Relaxed point defects in Hf2Ti3Si4 (P21/c)

Each is one defect in a periodic cell, named by the atoms that it adds and removes. Nearby atoms may have rearranged, and its site needn't be the most stable one. Unless it was free, the lattice is the bulk crystal's, which may come from another functional.

One interstitial O atom (Hf16OSi32Ti24), relaxed in r2SCAN with the lattice free:
73
Lattice="-4.6333 -6.7674 -6.2529 -4.645 6.8003 -6.2801 -0.3362 0.0378 -18.7647" pbc="T T T"
Hf -8.448 1.165 -28.581
Si -7.537 0.262 -25.933
Hf -7.251 -2.232 -24.683
Si -5.183 -4.206 -24.188
Si -9.211 -0.221 -24.161
Si -5.21 2.581 -24.243
Ti -7.214 1.249 -23.518
Ti -3.82 4.64 -23.451
Ti -3.834 -2.06 -23.341
Si -5.979 -0.848 -22.804
Hf -3.818 1.218 -22.374
Ti -6.025 -3.347 -21.898
O -3.378 -0.716 -21.874
Ti -6.06 3.426 -21.928
Hf -8.313 -1.154 -21.509
Si -6.263 0.862 -21.118
Si -3.489 3.655 -21.039
Si -3.506 -3.287 -20.948
Ti -4.792 -1.151 -20.429
Ti -4.909 5.599 -20.329
Si -6.864 -2.499 -19.603
Si -2.835 0.298 -19.472
Hf -4.875 2.219 -19.209
Hf -4.912 -4.577 -19.131
Ti -7.112 0.028 -18.795
Hf -2.562 -2.213 -18.371
Si -7.351 2.554 -17.985
Si -4.556 -0.225 -17.875
Ti -5.963 -2.169 -17.193
Ti -2.538 1.237 -17.177
Ti -5.986 4.602 -17.204
Si -3.964 -3.606 -16.533
Si -7.947 -0.834 -16.476
Si -1.179 -0.844 -16.45
Si -3.984 3.167 -16.537
Hf -5.955 1.185 -16.071
Hf -3.634 -1.154 -15.234
Si -5.619 -3.14 -14.772
Si -8.412 0.872 -14.844
Si -1.628 0.854 -14.812
Si -5.639 3.63 -14.774
Ti -3.602 -4.589 -14.122
Ti -7.039 -1.191 -14.068
Ti -3.615 2.209 -14.115
Si -5.035 0.258 -13.415
Si -2.251 -2.543 -13.336
Hf -7.035 2.234 -12.933
Ti -9.25 0.009 -12.53
Ti -2.485 0.008 -12.521
Hf -4.712 -2.21 -12.132
Hf -4.718 4.59 -12.131
Si -6.694 -0.235 -11.651
Si -2.725 2.559 -11.71
Ti -4.7 -5.593 -10.973
Ti -4.713 1.223 -10.987
Si -6.102 -3.62 -10.283
Si -6.128 3.18 -10.291
Si -3.34 -0.848 -10.234
Hf -1.32 1.173 -9.812
Ti -3.555 -3.394 -9.393
Ti -3.549 3.391 -9.409
Hf -5.788 -1.171 -8.994
Si -3.775 0.847 -8.598
Ti -2.41 -1.211 -7.857
Ti -5.763 2.165 -7.877
Ti -5.768 -4.589 -7.847
Si -0.389 0.249 -7.187
Si -4.4 -2.531 -7.073
Si -4.383 4.233 -7.083
Hf -2.394 2.24 -6.698
Ti -4.641 -0.001 -6.279
Si -2.042 -0.208 -5.564
Hf -1.096 -1.194 -2.677
